Relaxed structures: La2AuAl6Ge4

Films of La2AuAl6Ge4 with (10-11) faces were cut to different thicknesses. Each has the bulk's composition, and bare surfaces. Indices refer to the conventional cell of the ordered crystal (R-3m). The in-plane lattice was held at the bulk's, and all atoms relaxed.

The (10-11) surface of La2AuAl6Ge4 (R-3m), 3.7 Å film, relaxed in r2SCAN:
13
Lattice="4.2593 0 0 -2.1296 17.7843 0 0 0 16.1841" pbc="T T F"
Ge 0 2.476 5.556
Al 0 0.543 7.007
Al 2.13 2.244 7.175
Al 0 7.974 7.559
La 0 4.604 7.662
Ge 2.13 6.8 8.065
Ge 0 10.461 8.119
Au 0 17.523 8.092
La 2.13 12.657 8.522
Al 2.13 9.287 8.625
Al 0 15.017 9.009
Al 2.13 16.719 9.177
Ge 2.13 14.785 10.628

The (10-11) surface of La2AuAl6Ge4 (R-3m), 3.7 Å film, relaxed in PBEsol:
13
Lattice="4.2516 0 0 -2.1258 17.5265 0 0 0 16.1841" pbc="T T F"
Ge 0 2.435 5.572
Al 0 0.397 6.895
Al 2.126 2.208 7.156
Al 0 7.831 7.574
La 0 4.523 7.703
Ge 2.126 6.656 8.124
Ge 0 10.355 8.061
Au 0 17.269 8.092
La 2.126 12.488 8.481
Al 2.126 9.18 8.61
Al 0 14.803 9.028
Al 2.126 16.614 9.289
Ge 2.126 14.576 10.612

The (10-11) surface of La2AuAl6Ge4 (R-3m), 7.3 Å film, relaxed in r2SCAN:
26
Lattice="4.2593 0 0 -2.1296 17.7843 0 0 0 19.8568" pbc="T T F"
Ge 0 3.036 6.69
La 2.13 12.549 6.882
Al 0 0.651 7.172
Ge 0 10.572 7.702
Al 0 8.134 7.787
Al 2.13 2.252 8.012
Al 0 14.753 8.01
Au 0 17.351 8.166
Ge 2.13 7.043 8.356
Al 2.13 9.704 8.936
La 0 4.862 9.147
Al 2.13 16.471 9.308
Ge 2.13 13.94 9.4
Al 2.13 0.529 10.548
Ge 2.13 3.06 10.457
La 0 12.138 10.709
Al 2.13 7.295 10.92
Ge 2.13 9.956 11.501
Au 2.13 17.433 11.691
Al 0 2.247 11.846
Al 2.13 14.748 11.845
Al 0 8.865 12.07
Ge 0 6.428 12.154
Al 0 16.349 12.685
La 2.13 4.451 12.974
Ge 0 13.964 13.167

The (10-11) surface of La2AuAl6Ge4 (R-3m), 7.3 Å film, relaxed in PBEsol:
26
Lattice="4.2516 0 0 -2.1258 17.5265 0 0 0 19.8568" pbc="T T F"
Ge 0 3.088 6.729
La 2.126 12.361 6.84
Al 0 0.682 7.165
Ge 0 10.456 7.634
Al 0 8.024 7.948
Al 0 14.519 7.98
Al 2.126 2.287 8.054
Au 0 17.116 8.149
Ge 2.126 6.881 8.354
Al 2.126 9.636 8.936
La 0 4.834 9.256
Al 2.126 16.24 9.31
Ge 2.126 13.707 9.354
Al 2.126 0.513 10.547
Ge 2.126 3.046 10.503
La 0 11.919 10.601
Al 2.126 7.117 10.921
Ge 2.126 9.873 11.503
Au 2.126 17.164 11.708
Al 2.126 14.466 11.803
Al 0 2.234 11.877
Al 0 8.73 11.909
Ge 0 6.297 12.223
Al 0 16.071 12.692
La 2.126 4.393 13.017
Ge 0 13.665 13.128

The (10-11) surface of La2AuAl6Ge4 (R-3m), 11.0 Å film, relaxed in r2SCAN:
39
Lattice="4.2593 0 0 -2.1296 17.7843 0 0 0 23.5295" pbc="T T F"
La 2.13 12.514 6.738
Ge 0 3.142 6.9
Al 0 0.72 7.157
Ge 0 10.469 7.439
Al 0 8.045 7.781
Al 0 14.813 7.881
Au 0 17.397 8.11
Al 2.13 2.291 8.16
Ge 2.13 7.053 8.516
Al 2.13 9.723 8.808
Ge 2.13 13.973 9.247
Al 2.13 16.528 9.252
La 0 4.865 9.381
La 0 12.053 10.311
Al 2.13 0.354 10.567
Ge 2.13 2.968 10.671
Al 2.13 7.531 11.034
Ge 2.13 10.08 11.388
Al 2.13 14.66 11.691
Al 0 2.078 11.838
Au 2.13 17.261 11.765
Ge 0 6.658 12.142
Al 0 9.207 12.496
Ge 0 13.77 12.859
Al 0 16.384 12.963
La 2.13 4.685 13.218
La 2.13 11.873 14.149
Al 0 0.21 14.278
Ge 0 2.765 14.282
Al 0 7.015 14.722
Ge 0 9.685 15.013
Al 0 14.447 15.37
Au 0 17.125 15.42
Al 2.13 1.925 15.649
Al 2.13 8.693 15.749
Ge 2.13 6.269 16.09
Al 2.13 16.019 16.372
Ge 2.13 13.596 16.629
La 0 4.224 16.792

The (10-11) surface of La2AuAl6Ge4 (R-3m), 11.0 Å film, relaxed in PBEsol:
39
Lattice="4.2516 0 0 -2.1258 17.5265 0 0 0 23.5295" pbc="T T F"
La 2.126 12.329 6.726
Ge 0 3.196 6.937
Al 0 0.763 7.181
Ge 0 10.334 7.388
Al 0 7.918 7.83
Al 0 14.585 7.87
Au 0 17.169 8.111
Al 2.126 2.338 8.208
Ge 2.126 6.896 8.511
Al 2.126 9.613 8.784
Ge 2.126 13.74 9.222
Al 2.126 16.294 9.26
La 0 4.841 9.48
La 0 11.852 10.268
Al 2.126 0.378 10.572
Ge 2.126 2.979 10.714
Al 2.126 7.392 11.03
Ge 2.126 9.944 11.358
Al 2.126 14.403 11.663
Au 2.126 17.011 11.765
Al 0 2.092 11.866
Ge 0 6.551 12.172
Al 0 9.104 12.5
Ge 0 13.516 12.816
Al 0 16.117 12.957
La 2.126 4.643 13.262
La 2.126 11.654 14.049
Al 0 0.202 14.269
Ge 0 2.755 14.307
Al 0 6.882 14.745
Ge 0 9.6 15.019
Al 0 14.157 15.322
Au 0 16.853 15.418
Al 2.126 1.911 15.659
Al 2.126 8.578 15.699
Ge 2.126 6.161 16.141
Al 2.126 15.732 16.349
Ge 2.126 13.3 16.592
La 0 4.166 16.803
